Relaxed structures: Sr2Ru3O8

Films of Sr2Ru3O8 with (110) faces were cut to different thicknesses. Each has the bulk's composition, and bare surfaces. Indices refer to the conventional cell of the ordered crystal (C2/m). The in-plane lattice was held at the bulk's, and all atoms relaxed.

The (110) surface of Sr2Ru3O8 (C2/m), 5.4 Å film, spin-polarized, relaxed in r2SCAN:
13
Lattice="5.1625 -0.0253 0 -1.9711 6.345 0 0 0 17.3289" pbc="T T F"
O 0.296 5.675 6.692
O 4.272 2.818 6.965
Sr -0.078 0.429 7.105
Ru 0.506 4.053 7.383
O 1.451 2.214 8.1
O 2.35 4.632 8.139
Ru 3.207 2.943 8.664
O 4.064 1.254 9.19
O -0.199 3.698 9.229
Ru 0.746 1.858 9.946
Sr 1.329 5.482 10.224
O 2.142 3.068 10.364
O 0.955 0.236 10.637

The (110) surface of Sr2Ru3O8 (C2/m), 5.4 Å film, spin-polarized, relaxed in PBEsol (doubtful):
13
Lattice="5.2882 0 0 -1.9892 6.1196 0 0 0 17.3289" pbc="T T F"
O 0.288 5.504 6.633
O -0.881 2.743 7.012
Sr -0.033 0.419 7.121
Ru 0.516 3.946 7.436
O 1.526 2.133 8.074
O 2.355 4.469 8.082
Ru 3.299 2.858 8.664
O 4.243 1.247 9.247
O -0.216 3.583 9.255
Ru 0.794 1.77 9.893
Sr 1.343 5.297 10.207
O 2.191 2.973 10.317
O 1.022 0.212 10.696

The (110) surface of Sr2Ru3O8 (C2/m), 10.8 Å film, spin-polarized, relaxed in r2SCAN:
26
Lattice="5.1625 -0.0253 0 -1.9711 6.345 0 0 0 22.7402" pbc="T T F"
O 0.287 5.569 6.558
O 4.301 2.713 6.945
Sr 0.03 0.373 7.084
Ru 0.536 3.967 7.289
O 2.357 4.551 8.02
O 1.485 2.085 8.129
Ru 3.226 2.918 8.615
O -0.188 3.763 9.14
O 4.172 1.228 9.209
Ru 0.634 2.062 10.029
Sr 1.287 5.545 10.163
O 2.23 3.13 10.375
O 1.205 0.326 10.801
O 0.062 2.209 11.939
O 2.228 5.724 12.365
Sr 3.171 3.309 12.577
Ru 0.633 0.473 12.711
O 2.257 1.282 13.531
O -0.516 5.116 13.6
Ru 1.233 5.936 14.125
O 4.945 0.425 14.612
O 2.101 4.304 14.72
Ru -1.24 4.913 15.452
Sr 1.237 2.161 15.656
O 0.157 6.141 15.795
O -0.991 3.311 16.182

The (110) surface of Sr2Ru3O8 (C2/m), 10.8 Å film, spin-polarized, relaxed in PBEsol (doubtful):
26
Lattice="5.2882 0 0 -1.9892 6.1196 0 0 0 22.7402" pbc="T T F"
O 0.193 5.514 6.595
O 4.317 2.738 6.994
Sr -0.011 0.468 7.143
Ru 0.409 3.947 7.402
O 2.248 4.524 8.018
O 1.441 2.211 8.18
Ru 3.21 2.965 8.652
O 4.253 1.34 9.24
O -0.272 3.724 9.262
Ru 0.554 2.055 10.08
Sr 1.303 5.418 10.2
O 2.256 2.992 10.336
O 1.141 0.298 10.776
O 0.169 2.157 11.965
O 2.353 5.582 12.404
Sr 3.306 3.156 12.541
Ru 0.756 0.399 12.66
O 2.346 1.115 13.5
O -0.407 4.85 13.478
Ru 1.399 5.609 14.088
O 5.157 0.244 14.56
O 2.361 4.05 14.722
Ru -1.088 4.627 15.339
Sr 1.321 1.986 15.597
O 0.292 5.836 15.746
O -0.872 3.06 16.145

The (110) surface of Sr2Ru3O8 (C2/m), 16.2 Å film, spin-polarized, relaxed in r2SCAN:
39
Lattice="5.1625 -0.0253 0 -1.9711 6.345 0 0 0 28.1514" pbc="T T F"
O 0.319 5.474 6.514
O 4.328 2.621 6.903
Sr 0.056 0.275 7.036
Ru 0.566 3.872 7.246
O 2.387 4.456 7.984
O 1.517 1.988 8.079
Ru 3.254 2.82 8.572
O -0.155 3.662 9.098
O 4.198 1.127 9.154
Ru 0.661 1.959 9.975
Sr 1.316 5.449 10.126
O 2.259 3.021 10.338
O 1.202 0.203 10.746
O 0.074 2.11 11.874
O 2.228 5.637 12.347
Sr 3.228 3.256 12.545
Ru 0.665 0.395 12.658
O 2.284 1.214 13.441
O -0.502 5.033 13.594
Ru 1.251 5.911 14.076
O 4.976 0.444 14.557
O 2.19 4.264 14.711
Ru -1.353 5.108 15.494
Sr 1.246 2.222 15.607
O 0.274 6.186 15.805
O -0.763 3.393 16.277
O 3.272 5.275 17.405
O 2.215 2.457 17.813
Sr 3.158 0.029 18.026
Ru 3.813 3.519 18.176
O 0.276 4.351 18.997
O -0.534 1.841 19.054
Ru 1.22 2.658 19.58
O 2.957 3.49 20.073
O 2.087 1.022 20.167
Ru 3.908 1.606 20.906
Sr -0.744 5.228 21.116
O 0.146 2.857 21.249
O 4.155 0.004 21.638

The (110) surface of Sr2Ru3O8 (C2/m), 16.2 Å film, spin-polarized, relaxed in PBEsol (doubtful):
39
Lattice="5.2882 0 0 -1.9892 6.1196 0 0 0 28.1514" pbc="T T F"
O 0.251 5.478 6.591
O 4.368 2.701 6.988
Sr 0.031 0.428 7.139
Ru 0.468 3.909 7.385
O 2.311 4.483 8.01
O 1.502 2.164 8.154
Ru 3.267 2.917 8.644
O 4.304 1.296 9.243
O -0.22 3.677 9.245
Ru 0.629 2.016 10.063
Sr 1.333 5.402 10.188
O 2.297 2.991 10.338
O 1.202 0.292 10.816
O 0.145 2.11 11.929
O 2.327 5.55 12.381
Sr 3.33 3.202 12.552
Ru 0.7 0.415 12.696
O 2.328 1.199 13.467
O -0.461 4.848 13.611
Ru 1.31 5.716 14.076
O 5.069 0.465 14.541
O 2.281 4.113 14.684
Ru -1.379 4.898 15.455
Sr 1.279 2.111 15.6
O 0.292 5.882 15.77
O -0.824 3.203 16.222
O 3.407 5.02 17.336
O 2.312 2.321 17.813
Sr 1.287 6.03 17.964
Ru 3.98 3.297 18.089
O -0.459 1.635 18.907
O 0.305 4.016 18.909
Ru 1.342 2.395 19.508
O 3.107 3.149 19.997
O 2.298 0.83 20.141
Ru 4.141 1.404 20.767
Sr -0.711 4.885 21.013
O 0.241 2.611 21.163
O 2.369 5.954 21.561
